Relaxed structures from a DFT study of Al(CH2CHCH2)I2 adsorbed on Al/Ni-terminated NiAl(110)

They can include metastable forms and reference structures, such as a clean host or a free molecule. Learned potentials proposed many of the starting structures, and made any amorphous part.

A slab (Al33C3H5I2Ni32), relaxed in rev-vdW-DF2 with the first 32 atoms held:
75
Lattice="9.9787 0 0 -3.3262 9.408 0 0 0 25" pbc="T T F"
Ni 0 0 6
Al 2.495 0 6
Ni 4.989 0 6
Al 7.484 0 6
Al -0.832 2.352 6
Ni 1.663 2.352 6
Al 4.158 2.352 6
Ni 6.652 2.352 6
Ni -1.663 4.704 6
Al 0.832 4.704 6
Ni 3.326 4.704 6
Al 5.821 4.704 6
Al -2.495 7.056 6
Ni 0 7.056 6
Al 2.495 7.056 6
Ni 4.989 7.056 6
Al 0.832 1.176 8.037
Ni 3.326 1.176 8.037
Al 5.821 1.176 8.037
Ni 8.316 1.176 8.037
Ni 0 3.528 8.037
Al 2.495 3.528 8.037
Ni 4.989 3.528 8.037
Al 7.484 3.528 8.037
Al -0.832 5.88 8.037
Ni 1.663 5.88 8.037
Al 4.158 5.88 8.037
Ni 6.653 5.88 8.037
Ni -1.663 8.232 8.037
Al 0.832 8.232 8.037
Ni 3.326 8.232 8.037
Al 5.821 8.232 8.037
Ni 4.994 0.006 10.041
Ni 1.659 2.339 10.008
Al 9.149 2.325 10.019
Al 4.166 2.354 10.045
Ni 5.007 7.046 10.047
Ni 0.019 7.064 10.046
Ni -3.313 9.399 10.034
Al 4.173 9.4 10.035
Al 2.503 0.002 10.057
Ni 6.634 2.35 10.069
Al 0.845 4.739 10.087
Ni 3.339 4.709 10.076
Al 5.828 4.692 10.078
Ni 8.316 4.693 10.052
Al 2.477 7.035 10.108
Al -2.486 7.051 10.075
Ni -0.026 3.46 11.922
Ni 8.351 1.149 11.975
Ni 3.358 1.213 12.032
Al 2.428 3.513 12.01
Ni 6.669 5.89 12.032
Ni -1.615 8.244 11.983
Ni 3.385 8.262 11.964
Ni 4.956 3.44 12.084
Al 7.556 3.459 12.108
Al -0.81 5.882 12.093
Al 4.146 5.924 12.062
Al 0.86 8.25 12.123
Al 5.872 1.116 12.165
Al 0.858 1.155 12.186
Al 5.864 8.244 12.173
Ni 1.682 5.806 12.331
Al 3.738 2.416 14.092
I 6.074 4.577 14.339
C 1.156 5.963 14.372
C 2.348 5.225 14.458
H 0.223 5.458 14.64
H 3.262 5.817 14.599
H 1.187 7.029 14.614
C 2.449 3.803 14.906
H 1.45 3.336 14.959
I 4.745 0.925 15.907
H 2.855 3.824 15.938

A slab (Al33C3H5I2Ni32), relaxed in rev-vdW-DF2 with the first 32 atoms held:
75
Lattice="9.9787 0 0 -3.3262 9.408 0 0 0 25" pbc="T T F"
Ni 0 0 6
Al 2.495 0 6
Ni 4.989 0 6
Al 7.484 0 6
Al -0.832 2.352 6
Ni 1.663 2.352 6
Al 4.158 2.352 6
Ni 6.652 2.352 6
Ni -1.663 4.704 6
Al 0.832 4.704 6
Ni 3.326 4.704 6
Al 5.821 4.704 6
Al -2.495 7.056 6
Ni 0 7.056 6
Al 2.495 7.056 6
Ni 4.989 7.056 6
Al 0.832 1.176 8.037
Ni 3.326 1.176 8.037
Al 5.821 1.176 8.037
Ni 8.316 1.176 8.037
Ni 0 3.528 8.037
Al 2.495 3.528 8.037
Ni 4.989 3.528 8.037
Al 7.484 3.528 8.037
Al -0.832 5.88 8.037
Ni 1.663 5.88 8.037
Al 4.158 5.88 8.037
Ni 6.653 5.88 8.037
Ni -1.663 8.232 8.037
Al 0.832 8.232 8.037
Ni 3.326 8.232 8.037
Al 5.821 8.232 8.037
Al 4.15 2.361 10.03
Al 0.84 4.713 10.04
Ni 3.324 4.701 10.028
Al 5.811 4.712 10.033
Ni -0.023 7.033 10.045
Al 7.474 7.049 10.03
Al -0.825 9.402 10.038
Ni 5.011 -0.001 10.053
Al 7.49 0.017 10.103
Ni 9.96 0.02 10.065
Ni 6.666 2.342 10.063
Al 9.137 2.348 10.052
Ni 1.648 2.354 10.061
Ni -1.64 4.717 10.06
Al 2.48 7.052 10.075
Ni 4.962 7.077 10.052
Ni 3.337 1.187 11.947
Ni -1.666 8.19 11.939
Ni 0.006 3.544 11.975
Ni 4.958 3.546 11.965
Ni 1.617 5.845 11.996
Ni 6.634 5.888 11.953
Ni 3.296 8.193 12.02
Al 5.759 1.23 12.11
Ni 8.401 1.315 12.142
Al 7.427 3.589 12.081
Al 0.806 8.217 12.111
Al 5.861 8.197 12.095
Al 0.905 1.131 12.155
Al 2.486 3.533 12.176
Al 4.132 5.861 12.152
Al -0.85 5.864 12.374
Al -0.496 2.744 14.078
I 7.322 0.066 14.301
H -1.368 7.228 14.698
C -0.918 6.254 14.897
H 7.199 5.271 14.956
H 0.152 6.241 15.127
C -1.707 5.171 15.161
I 1.23 1.133 15.29
C -1.236 3.864 15.605
H 7.962 3.265 16.097
H -0.35 3.927 16.256

A slab (Al33C3H5I2Ni32), relaxed in rev-vdW-DF2 with the first 32 atoms held:
75
Lattice="9.9787 0 0 -3.3262 9.408 0 0 0 25" pbc="T T F"
Ni 0 0 6
Al 2.495 0 6
Ni 4.989 0 6
Al 7.484 0 6
Al -0.832 2.352 6
Ni 1.663 2.352 6
Al 4.158 2.352 6
Ni 6.652 2.352 6
Ni -1.663 4.704 6
Al 0.832 4.704 6
Ni 3.326 4.704 6
Al 5.821 4.704 6
Al -2.495 7.056 6
Ni 0 7.056 6
Al 2.495 7.056 6
Ni 4.989 7.056 6
Al 0.832 1.176 8.037
Ni 3.326 1.176 8.037
Al 5.821 1.176 8.037
Ni 8.316 1.176 8.037
Ni 0 3.528 8.037
Al 2.495 3.528 8.037
Ni 4.989 3.528 8.037
Al 7.484 3.528 8.037
Al -0.832 5.88 8.037
Ni 1.663 5.88 8.037
Al 4.158 5.88 8.037
Ni 6.653 5.88 8.037
Ni -1.663 8.232 8.037
Al 0.832 8.232 8.037
Ni 3.326 8.232 8.037
Al 5.821 8.232 8.037
Ni 5.006 0.022 10.042
Al 7.489 0.01 10.03
Al -0.823 2.345 10.037
Al 4.15 2.345 10.044
Ni 1.665 2.355 10.027
Al 0.836 4.697 10.03
Al 5.829 4.711 10.048
Al 2.483 7.064 10.041
Al 2.505 0.004 10.078
Ni 6.631 2.345 10.053
Ni 3.337 4.705 10.06
Ni 8.299 4.715 10.064
Ni 5.001 7.038 10.064
Al 7.476 7.043 10.097
Ni -0.023 7.061 10.054
Ni -3.305 9.392 10.054
Ni 3.321 8.274 11.941
Ni 3.366 1.212 11.997
Ni 8.328 1.167 11.96
Ni 0.031 3.514 11.966
Ni 4.996 3.522 11.977
Ni 1.648 5.869 11.951
Ni -1.641 8.263 12.021
Al 7.541 3.467 12.086
Al -0.774 5.83 12.108
Ni 6.57 5.757 12.131
Al 0.852 8.254 12.125
Al 5.775 8.264 12.089
Al 0.854 1.196 12.153
Al 2.506 3.522 12.174
Al 4.081 5.924 12.152
Al 5.834 1.196 12.342
Al 5.552 4.375 14.069
I -2.378 6.992 14.321
H 7.574 0.866 14.762
C 6.498 0.837 14.948
H 2.701 9.26 14.928
I 3.672 5.83 15.256
C 5.838 1.926 15.423
H 7.489 3.302 15.472
C 6.391 3.277 15.551
H 4.774 1.808 15.671
H 6.062 3.78 16.474

A slab (Al33C3H5I2Ni32), relaxed in rev-vdW-DF2 with the first 32 atoms held:
75
Lattice="9.9787 0 0 -3.3262 9.408 0 0 0 25" pbc="T T F"
Ni 0 0 6
Al 2.495 0 6
Ni 4.989 0 6
Al 7.484 0 6
Al -0.832 2.352 6
Ni 1.663 2.352 6
Al 4.158 2.352 6
Ni 6.652 2.352 6
Ni -1.663 4.704 6
Al 0.832 4.704 6
Ni 3.326 4.704 6
Al 5.821 4.704 6
Al -2.495 7.056 6
Ni 0 7.056 6
Al 2.495 7.056 6
Ni 4.989 7.056 6
Al 0.832 1.176 8.037
Ni 3.326 1.176 8.037
Al 5.821 1.176 8.037
Ni 8.316 1.176 8.037
Ni 0 3.528 8.037
Al 2.495 3.528 8.037
Ni 4.989 3.528 8.037
Al 7.484 3.528 8.037
Al -0.832 5.88 8.037
Ni 1.663 5.88 8.037
Al 4.158 5.88 8.037
Ni 6.653 5.88 8.037
Ni -1.663 8.232 8.037
Al 0.832 8.232 8.037
Ni 3.326 8.232 8.037
Al 5.821 8.232 8.037
Ni 0.022 0 10.043
Al 2.507 0.013 10.039
Ni 5.003 0.002 10.026
Al 4.146 2.343 10.04
Ni 6.627 2.344 10.02
Al 9.129 2.327 10.021
Ni 1.628 2.35 10.047
Ni 8.31 4.694 10.043
Ni 5.008 7.056 10.046
Al 4.163 9.407 10.036
Al 0.855 4.735 10.059
Ni 3.333 4.702 10.06
Al 5.841 4.73 10.112
Al 2.492 7.043 10.09
Al 7.47 7.028 10.114
Ni 0.01 7.07 10.054
Ni -0.019 3.504 11.925
Ni 3.33 1.174 11.982
Ni 8.319 1.158 11.969
Ni 4.962 3.472 11.965
Ni -1.616 8.295 11.957
Ni 3.369 8.258 11.965
Al 2.496 3.489 12.127
Al 7.479 3.475 12.076
Al -0.84 5.888 12.054
Ni 1.672 5.872 12.122
Al 4.183 5.881 12.097
Al 5.845 8.255 12.107
Al 5.824 1.161 12.189
Al 0.857 8.265 12.151
Al 0.844 1.186 12.295
Ni 6.682 5.829 12.345
Al -0.261 3.695 14.228
C 6.11 5.973 14.383
C 7.479 5.695 14.525
H -1.837 6.567 14.61
H 5.763 6.996 14.56
H 5.397 5.194 14.671
I 1.562 5.659 14.88
H 7.258 3.621 15.069
C 8.027 4.415 15.064
I 0.591 1.512 15.421
H 8.313 4.596 16.119

A slab (Al33C3H5I2Ni32), relaxed in rev-vdW-DF2 with the first 32 atoms held:
75
Lattice="9.9787 0 0 -3.3262 9.408 0 0 0 25" pbc="T T F"
Ni 0 0 6
Al 2.495 0 6
Ni 4.989 0 6
Al 7.484 0 6
Al -0.832 2.352 6
Ni 1.663 2.352 6
Al 4.158 2.352 6
Ni 6.652 2.352 6
Ni -1.663 4.704 6
Al 0.832 4.704 6
Ni 3.326 4.704 6
Al 5.821 4.704 6
Al -2.495 7.056 6
Ni 0 7.056 6
Al 2.495 7.056 6
Ni 4.989 7.056 6
Al 0.832 1.176 8.037
Ni 3.326 1.176 8.037
Al 5.821 1.176 8.037
Ni 8.316 1.176 8.037
Ni 0 3.528 8.037
Al 2.495 3.528 8.037
Ni 4.989 3.528 8.037
Al 7.484 3.528 8.037
Al -0.832 5.88 8.037
Ni 1.663 5.88 8.037
Al 4.158 5.88 8.037
Ni 6.653 5.88 8.037
Ni -1.663 8.232 8.037
Al 0.832 8.232 8.037
Ni 3.326 8.232 8.037
Al 5.821 8.232 8.037
Al 4.168 2.345 10.041
Al 0.822 4.699 10.049
Al 5.815 4.712 10.031
Al 2.502 7.064 10.044
Ni 4.986 7.053 10.027
Al 7.474 7.064 10.037
Al -0.837 9.399 10.031
Ni 1.645 9.387 10.042
Ni 9.956 0.018 10.054
Ni 6.674 2.347 10.055
Al -0.825 2.366 10.098
Ni 1.65 2.371 10.063
Ni -1.648 4.694 10.064
Ni 3.314 4.704 10.06
Ni 0.02 7.065 10.053
Al 4.146 9.404 10.078
Ni 3.329 1.137 11.942
Ni 8.291 1.145 12.021
Ni 5.002 3.54 11.951
Ni 1.654 5.889 11.977
Ni 6.62 5.895 11.966
Ni -1.678 8.242 11.96
Ni 3.283 8.197 11.997
Al 0.875 1.146 12.089
Al 5.798 1.155 12.126
Al 7.425 3.58 12.109
Ni 0.081 3.654 12.131
Al -0.891 5.942 12.085
Al 2.569 3.486 12.154
Al 4.145 5.888 12.173
Al 5.796 8.213 12.153
Al 0.816 8.215 12.338
Al 1.095 5.037 14.07
I 9.031 2.413 14.319
H -0.939 8.541 14.764
H 3.932 0.148 14.948
C 0.136 8.571 14.962
I 2.979 3.591 15.258
C 0.793 7.48 15.434
H -0.856 6.1 15.458
C 0.241 6.127 15.55
H 1.855 7.596 15.691
H 0.561 5.621 16.473

A slab (Al33C3H5I2Ni32), relaxed in rev-vdW-DF2 with the first 32 atoms held:
75
Lattice="9.9787 0 0 -3.3262 9.408 0 0 0 25" pbc="T T F"
Ni 0 0 6
Al 2.495 0 6
Ni 4.989 0 6
Al 7.484 0 6
Al -0.832 2.352 6
Ni 1.663 2.352 6
Al 4.158 2.352 6
Ni 6.652 2.352 6
Ni -1.663 4.704 6
Al 0.832 4.704 6
Ni 3.326 4.704 6
Al 5.821 4.704 6
Al -2.495 7.056 6
Ni 0 7.056 6
Al 2.495 7.056 6
Ni 4.989 7.056 6
Al 0.832 1.176 8.037
Ni 3.326 1.176 8.037
Al 5.821 1.176 8.037
Ni 8.316 1.176 8.037
Ni 0 3.528 8.037
Al 2.495 3.528 8.037
Ni 4.989 3.528 8.037
Al 7.484 3.528 8.037
Al -0.832 5.88 8.037
Ni 1.663 5.88 8.037
Al 4.158 5.88 8.037
Ni 6.653 5.88 8.037
Ni -1.663 8.232 8.037
Al 0.832 8.232 8.037
Ni 3.326 8.232 8.037
Al 5.821 8.232 8.037
Ni 0.003 0.002 10.028
Al -0.825 2.344 10.031
Al 4.168 2.357 10.049
Al 0.822 4.71 10.04
Ni 0.018 7.076 10.042
Al 2.501 7.064 10.03
Al -0.838 9.4 10.044
Al 4.168 9.399 10.037
Ni 1.676 2.352 10.06
Ni 6.638 2.361 10.064
Ni 3.34 4.684 10.063
Al 5.815 4.689 10.098
Ni 8.294 4.708 10.054
Ni 5.013 7.038 10.054
Al -2.483 7.059 10.078
Ni 1.643 9.399 10.052
Ni 1.661 5.918 11.941
Ni 3.336 1.166 11.977
Ni 8.349 1.16 11.966
Ni -0.012 3.515 11.951
Ni 6.678 5.91 12.021
Ni 3.342 8.221 11.959
Ni -1.62 8.265 11.997
Al 5.881 1.112 12.085
Ni 4.91 3.401 12.132
Al 7.545 3.475 12.109
Al -0.808 5.899 12.125
Al 4.115 5.909 12.089
Al 0.845 1.168 12.174
Al 2.422 3.569 12.154
Al 5.846 8.25 12.153
Al 0.848 8.248 12.338
Al 3.894 2.016 14.071
I 5.946 4.634 14.321
H 2.588 7.909 14.759
H 1.04 6.898 14.936
C 1.513 7.882 14.952
I 2.017 3.467 15.262
C 0.858 8.974 15.426
C 4.742 0.916 15.547
H 5.839 0.938 15.457
H -0.204 8.861 15.68
H 4.424 1.422 16.471
